Relaxed structures: P6222 NbGe2(10-10) on Fm-3m Au(111)

3 cells of NbGe2(10-10) on 14 of Au(111), with [1-210] along [1-21]; the film is strained by +1.6% and +0.2% in the plane and −0.1% along its normal. The learned potential PET-MAD placed the film on the substrate, for up to three pairs of terminations. DFT then relaxed up to 6 Å on each side of the interface, with the rest of the substrate held and the rest of the film rigid, and the same atoms of each slab alone.

The interface (70 Au, 54 Ge and 27 Nb atoms), relaxed in r2SCAN+rVV10:
151
Lattice="0 5.0357 0 -20.3515 0 0 0 0 38.4" pbc="T T F"
Au -17.443 1.676 7.448
Au -14.535 1.676 7.448
Au -11.628 1.676 7.448
Au -8.721 1.676 7.448
Au -5.813 1.676 7.448
Au -2.906 1.676 7.448
Au 0.001 1.676 7.448
Au -18.896 4.194 7.448
Au -15.989 4.194 7.448
Au -13.082 4.194 7.448
Au -10.174 4.194 7.448
Au -7.267 4.194 7.448
Au -4.359 4.194 7.448
Au -1.452 4.194 7.448
Au -18.898 2.514 9.876
Au -15.99 2.514 9.876
Au -13.083 2.514 9.876
Au -10.176 2.514 9.876
Au -7.268 2.514 9.876
Au -4.361 2.514 9.876
Au -1.454 2.514 9.876
Au -17.444 5.032 9.876
Au -14.537 5.032 9.876
Au -11.629 5.032 9.876
Au -8.722 5.032 9.876
Au -5.815 5.032 9.876
Au -2.907 5.032 9.876
Au 0 5.032 9.876
Au -18.898 0.839 12.247
Au -15.99 0.839 12.247
Au -13.083 0.839 12.247
Au -10.176 0.839 12.247
Au -7.268 0.839 12.247
Au -4.361 0.839 12.247
Au -1.454 0.839 12.247
Au -17.444 3.357 12.247
Au -14.537 3.357 12.247
Au -11.629 3.357 12.247
Au -8.722 3.357 12.247
Au -5.815 3.357 12.247
Au -2.907 3.357 12.247
Au 0 3.357 12.247
Au -8.724 1.587 14.646
Au -5.778 1.599 14.631
Au -14.581 1.746 14.617
Au -11.638 1.671 14.612
Au -0.041 1.725 14.643
Au -17.449 1.758 14.59
Au -10.136 4.116 14.606
Au -7.278 4.08 14.563
Au -4.288 4.126 14.627
Au -18.924 4.306 14.571
Au -13.118 4.259 14.563
Au -2.846 1.581 14.666
Au -1.502 4.125 14.698
Au -16.01 4.279 14.682
Au -0.207 0.101 16.931
Au -4.221 2.404 16.934
Au -13.204 2.684 16.927
Au -18.906 2.767 16.88
Au -5.872 4.729 16.886
Au -11.537 4.848 16.93
Au -14.519 0.193 17.048
Au -10.228 2.28 17.043
Au -17.507 0.212 17.065
Au -7.264 2.245 17.075
Au -16.06 2.726 17.081
Au -8.702 4.758 17.06
Au -1.224 2.623 17.831
Au -3.182 4.934 17.81
Nb -12.401 1.234 19.083
Nb -5.537 1.202 19.133
Nb -19.215 1.255 19.13
Ge -1.137 0.014 19.508
Ge -7.965 0.179 19.489
Ge -16.794 2.267 19.499
Ge -3.27 2.449 19.507
Ge -14.719 0.115 19.573
Ge -10.058 2.333 19.567
Ge -5.655 3.737 20.196
Ge -19.103 3.755 20.188
Ge -12.383 3.751 20.158
Nb -3.385 0.019 20.967
Nb -1.025 2.447 20.968
Nb -14.613 2.497 21.052
Nb -7.858 2.495 21.054
Nb -16.908 4.997 21.066
Nb -10.148 4.992 21.05
Ge -19.158 1.221 21.845
Ge -12.381 1.228 21.829
Ge -5.606 1.238 21.843
Ge -14.62 0.003 22.443
Ge -16.919 2.468 22.416
Ge -10.141 2.456 22.439
Ge -3.329 2.475 22.414
Ge -7.845 5.025 22.413
Ge -1.083 5.022 22.414
Nb -19.178 3.744 23.161
Nb -12.381 3.748 23.165
Nb -5.586 3.752 23.161
Ge -10.104 0.001 23.837
Ge -3.326 0.002 23.837
Ge -14.657 2.456 23.838
Ge -7.87 2.466 23.839
Ge -1.086 2.459 23.838
Ge -16.893 5.028 23.843
Ge -19.164 1.229 24.551
Ge -12.381 1.229 24.551
Ge -5.597 1.229 24.551
Nb -16.909 2.488 25.292
Nb -10.125 2.488 25.292
Nb -3.342 2.488 25.292
Nb -14.637 5.007 25.289
Nb -7.854 5.007 25.289
Nb -1.07 5.007 25.289
Ge -19.162 3.753 26.064
Ge -12.378 3.753 26.064
Ge -5.594 3.753 26.064
Ge -14.636 2.527 26.738
Ge -7.853 2.527 26.738
Ge -1.069 2.527 26.738
Ge -16.902 4.97 26.745
Ge -10.118 4.97 26.745
Ge -3.334 4.97 26.745
Nb -19.163 1.232 27.37
Nb -12.38 1.232 27.37
Nb -5.596 1.232 27.37
Ge -16.914 2.502 28.142
Ge -10.13 2.502 28.142
Ge -3.347 2.502 28.142
Ge -14.621 4.995 28.151
Ge -7.837 4.995 28.151
Ge -1.053 4.995 28.151
Ge -19.161 3.744 29.061
Ge -12.378 3.744 29.061
Ge -5.594 3.744 29.061
Nb -16.92 0.014 29.524
Nb -10.136 0.014 29.524
Nb -3.353 0.014 29.524
Nb -14.622 2.446 29.522
Nb -7.838 2.446 29.522
Nb -1.055 2.446 29.522
Ge -19.162 1.227 30.28
Ge -12.379 1.227 30.28
Ge -5.595 1.227 30.28
Ge -16.981 2.711 30.903
Ge -10.197 2.711 30.903
Ge -3.413 2.711 30.903
Ge -14.557 4.784 30.914
Ge -7.773 4.784 30.914
Ge -0.989 4.784 30.914

The strained slab of P6222 NbGe2(10-10) alone (54 Ge and 27 Nb atoms), relaxed in r2SCAN+rVV10:
81
Lattice="0 5.0357 0 -20.3515 0 0 0 0 25.6" pbc="T T F"
Nb -19.168 1.228 6.962
Nb -12.384 1.229 6.961
Nb -5.601 1.229 6.961
Ge -14.773 0.213 7.158
Ge -7.989 0.211 7.158
Ge -1.205 0.212 7.158
Ge -16.779 2.247 7.16
Ge -9.995 2.246 7.16
Ge -3.212 2.246 7.16
Ge -19.167 3.746 7.925
Ge -12.383 3.746 7.925
Ge -5.6 3.747 7.925
Nb -14.609 2.5 8.741
Nb -7.825 2.5 8.741
Nb -1.041 2.5 8.741
Nb -16.942 4.993 8.741
Nb -10.158 4.992 8.741
Nb -3.374 4.992 8.741
Ge -19.167 1.228 9.589
Ge -12.383 1.228 9.589
Ge -5.6 1.228 9.589
Ge -16.922 2.458 10.099
Ge -10.139 2.458 10.099
Ge -3.355 2.458 10.098
Ge -14.629 5.035 10.098
Ge -7.845 5.035 10.099
Ge -1.061 5.035 10.098
Nb -19.168 3.747 10.888
Nb -12.384 3.747 10.888
Nb -5.601 3.747 10.888
Ge -14.669 2.465 11.558
Ge -7.885 2.464 11.558
Ge -1.101 2.464 11.558
Ge -16.885 5.028 11.559
Ge -10.101 5.028 11.559
Ge -3.317 5.028 11.559
Ge -19.168 1.228 12.28
Ge -12.384 1.228 12.28
Ge -5.601 1.228 12.28
Nb -16.913 2.487 13.021
Nb -10.129 2.487 13.021
Nb -3.345 2.487 13.021
Nb -14.641 5.006 13.018
Nb -7.857 5.006 13.018
Nb -1.074 5.006 13.018
Ge -19.166 3.752 13.793
Ge -12.382 3.752 13.793
Ge -5.598 3.752 13.793
Ge -14.64 2.526 14.467
Ge -7.856 2.526 14.467
Ge -1.073 2.526 14.467
Ge -16.905 4.969 14.474
Ge -10.122 4.969 14.474
Ge -3.338 4.969 14.474
Nb -19.167 1.231 15.099
Nb -12.384 1.231 15.099
Nb -5.6 1.231 15.099
Ge -16.918 2.501 15.871
Ge -10.134 2.501 15.871
Ge -3.35 2.501 15.871
Ge -14.625 4.994 15.88
Ge -7.841 4.994 15.88
Ge -1.057 4.994 15.88
Ge -19.165 3.743 16.79
Ge -12.381 3.743 16.79
Ge -5.598 3.743 16.79
Nb -16.924 0.013 17.253
Nb -10.14 0.013 17.253
Nb -3.357 0.013 17.253
Nb -14.626 2.445 17.251
Nb -7.842 2.445 17.251
Nb -1.059 2.445 17.251
Ge -19.166 1.226 18.009
Ge -12.382 1.226 18.009
Ge -5.599 1.226 18.009
Ge -16.985 2.709 18.632
Ge -10.201 2.709 18.632
Ge -3.417 2.709 18.632
Ge -14.561 4.783 18.643
Ge -7.777 4.783 18.643
Ge -0.993 4.783 18.643

The interface (70 Au, 54 Ge and 27 Nb atoms), relaxed in r2SCAN+rVV10:
151
Lattice="0 5.0357 0 -20.3515 0 0 0 0 38.4" pbc="T T F"
Au -17.443 1.676 7.512
Au -14.535 1.676 7.512
Au -11.628 1.676 7.512
Au -8.721 1.676 7.512
Au -5.813 1.676 7.512
Au -2.906 1.676 7.512
Au 0.001 1.676 7.512
Au -18.896 4.194 7.512
Au -15.989 4.194 7.512
Au -13.082 4.194 7.512
Au -10.174 4.194 7.512
Au -7.267 4.194 7.512
Au -4.359 4.194 7.512
Au -1.452 4.194 7.512
Au -18.898 2.514 9.94
Au -15.99 2.514 9.94
Au -13.083 2.514 9.94
Au -10.176 2.514 9.94
Au -7.268 2.514 9.94
Au -4.361 2.514 9.94
Au -1.454 2.514 9.94
Au -17.444 5.032 9.94
Au -14.537 5.032 9.94
Au -11.629 5.032 9.94
Au -8.722 5.032 9.94
Au -5.815 5.032 9.94
Au -2.907 5.032 9.94
Au 0 5.032 9.94
Au -18.898 0.839 12.311
Au -15.99 0.839 12.311
Au -13.083 0.839 12.311
Au -10.176 0.839 12.311
Au -7.268 0.839 12.311
Au -4.361 0.839 12.311
Au -1.454 0.839 12.311
Au -17.444 3.357 12.311
Au -14.537 3.357 12.311
Au -11.629 3.357 12.311
Au -8.722 3.357 12.311
Au -5.815 3.357 12.311
Au -2.907 3.357 12.311
Au 0 3.357 12.311
Au -17.477 1.684 14.609
Au -15.965 4.155 14.62
Au -1.467 4.32 14.616
Au -14.49 1.53 14.692
Au -11.604 1.603 14.707
Au -20.317 1.692 14.661
Au -5.774 1.716 14.681
Au -2.925 1.761 14.724
Au -18.96 4.149 14.712
Au -13.128 4.056 14.659
Au -10.098 4.105 14.693
Au -7.25 4.22 14.705
Au -4.333 4.23 14.748
Au -8.728 1.612 14.768
Au -17.398 0.006 16.835
Au -16.033 2.408 16.868
Au -1.224 2.819 16.869
Au -11.722 4.674 16.887
Au -7.146 2.504 17.005
Au -5.747 0.071 17.073
Au -20.224 0.269 17.165
Au -2.676 0.3 17.151
Au -13.13 2.208 17.161
Au -10.31 2.202 17.216
Au -4.252 2.666 17.298
Au -8.641 4.945 17.278
Au -14.564 4.827 17.516
Au -18.782 2.721 17.691
Ge -8.571 2.853 19.067
Ge -4.198 4.693 19.113
Ge -1.852 2.644 19.238
Ge -15.267 2.801 19.196
Ge -10.846 4.919 19.18
Ge -17.718 4.783 19.266
Ge -6.371 1.254 19.636
Ge -19.905 1.21 19.655
Ge -13.128 1.29 19.688
Nb -1.835 0.041 20.465
Nb -15.361 0.103 20.54
Nb -8.599 0.091 20.546
Nb -17.659 2.405 20.527
Nb -4.135 2.409 20.548
Nb -10.853 2.479 20.481
Ge -19.935 3.754 21.198
Ge -13.104 3.792 21.192
Ge -6.362 3.776 21.16
Ge -8.594 2.563 21.934
Ge -4.108 4.979 21.939
Ge -1.827 2.529 21.979
Ge -15.37 2.565 21.974
Ge -17.668 4.989 21.996
Ge -10.878 5.019 21.972
Nb -19.916 1.256 22.691
Nb -13.131 1.261 22.699
Nb -6.35 1.258 22.681
Ge -10.863 2.547 23.335
Ge -1.831 5.001 23.327
Ge -17.659 2.531 23.352
Ge -4.097 2.528 23.36
Ge -15.381 5.016 23.358
Ge -8.607 5.016 23.356
Ge -19.917 3.774 24.041
Ge -13.127 3.774 24.042
Ge -6.35 3.777 24.034
Nb -15.388 2.515 24.787
Nb -8.604 2.515 24.787
Nb -1.821 2.515 24.787
Nb -17.66 5.032 24.79
Nb -10.876 5.032 24.79
Nb -4.092 5.032 24.79
Ge -19.914 1.261 25.527
Ge -13.13 1.261 25.527
Ge -6.346 1.261 25.527
Ge -15.411 0.029 26.242
Ge -8.627 0.029 26.242
Ge -1.844 0.029 26.242
Ge -17.63 2.486 26.248
Ge -10.846 2.486 26.248
Ge -4.062 2.486 26.248
Nb -19.915 3.777 26.905
Nb -13.131 3.777 26.905
Nb -6.347 3.777 26.905
Ge -15.376 2.53 27.713
Ge -8.592 2.53 27.713
Ge -1.808 2.53 27.713
Ge -17.665 5.019 27.708
Ge -10.882 5.019 27.708
Ge -4.098 5.019 27.708
Ge -19.913 1.256 28.223
Ge -13.129 1.256 28.223
Ge -6.345 1.256 28.223
Nb -15.358 0.018 29.048
Nb -8.574 0.018 29.048
Nb -1.79 0.018 29.048
Nb -17.686 2.497 29.05
Nb -10.903 2.497 29.05
Nb -4.119 2.497 29.05
Ge -19.914 3.778 29.96
Ge -13.13 3.778 29.96
Ge -6.346 3.778 29.96
Ge -17.513 0.192 30.634
Ge -10.729 0.192 30.634
Ge -3.945 0.192 30.634
Ge -15.515 2.328 30.63
Ge -8.731 2.328 30.63
Ge -1.947 2.328 30.63
Nb -19.908 1.261 30.853
Nb -13.124 1.261 30.853
Nb -6.34 1.261 30.853

The strained slab of P6222 NbGe2(10-10) alone (54 Ge and 27 Nb atoms), relaxed in r2SCAN+rVV10:
81
Lattice="0 5.0357 0 -20.3515 0 0 0 0 25.6" pbc="T T F"
Ge -15.294 2.708 6.978
Ge -8.51 2.707 6.978
Ge -1.727 2.708 6.978
Ge -17.757 4.833 6.98
Ge -10.973 4.833 6.979
Ge -4.189 4.833 6.979
Ge -19.918 1.253 7.593
Ge -13.134 1.252 7.593
Ge -6.35 1.252 7.593
Nb -15.383 0.056 8.317
Nb -8.599 0.056 8.317
Nb -1.815 0.056 8.317
Nb -17.668 2.449 8.317
Nb -10.884 2.449 8.317
Nb -4.101 2.449 8.317
Ge -19.917 3.77 8.978
Ge -13.134 3.77 8.978
Ge -6.35 3.77 8.978
Ge -15.372 2.537 9.705
Ge -8.588 2.537 9.705
Ge -1.804 2.537 9.705
Ge -17.68 5.003 9.706
Ge -10.896 5.003 9.706
Ge -4.112 5.003 9.706
Nb -19.918 1.252 10.499
Nb -13.134 1.252 10.499
Nb -6.35 1.252 10.499
Ge -17.657 2.539 11.112
Ge -10.873 2.539 11.113
Ge -4.09 2.539 11.112
Ge -15.395 5 11.112
Ge -8.611 5 11.112
Ge -1.827 5 11.112
Ge -19.918 3.771 11.834
Ge -13.134 3.771 11.834
Ge -6.351 3.771 11.834
Nb -15.39 2.51 12.571
Nb -8.607 2.51 12.571
Nb -1.823 2.51 12.571
Nb -17.662 5.027 12.574
Nb -10.878 5.027 12.574
Nb -4.094 5.027 12.574
Ge -19.916 1.256 13.311
Ge -13.132 1.256 13.311
Ge -6.348 1.256 13.311
Ge -15.413 0.024 14.026
Ge -8.63 0.024 14.026
Ge -1.846 0.024 14.026
Ge -17.632 2.48 14.032
Ge -10.848 2.48 14.032
Ge -4.064 2.48 14.032
Nb -19.917 3.771 14.689
Nb -13.133 3.771 14.689
Nb -6.349 3.771 14.689
Ge -15.378 2.525 15.497
Ge -8.594 2.525 15.497
Ge -1.81 2.525 15.497
Ge -17.667 5.014 15.492
Ge -10.884 5.014 15.492
Ge -4.1 5.014 15.492
Ge -19.915 1.251 16.007
Ge -13.131 1.251 16.007
Ge -6.347 1.251 16.007
Nb -15.36 0.013 16.832
Nb -8.576 0.013 16.832
Nb -1.792 0.013 16.832
Nb -17.689 2.491 16.835
Nb -10.905 2.491 16.835
Nb -4.121 2.491 16.835
Ge -19.916 3.772 17.744
Ge -13.132 3.772 17.744
Ge -6.348 3.772 17.744
Ge -17.515 0.187 18.418
Ge -10.731 0.187 18.418
Ge -3.948 0.187 18.418
Ge -15.517 2.322 18.413
Ge -8.733 2.322 18.413
Ge -1.95 2.322 18.413
Nb -19.91 1.256 18.637
Nb -13.126 1.256 18.637
Nb -6.343 1.256 18.637
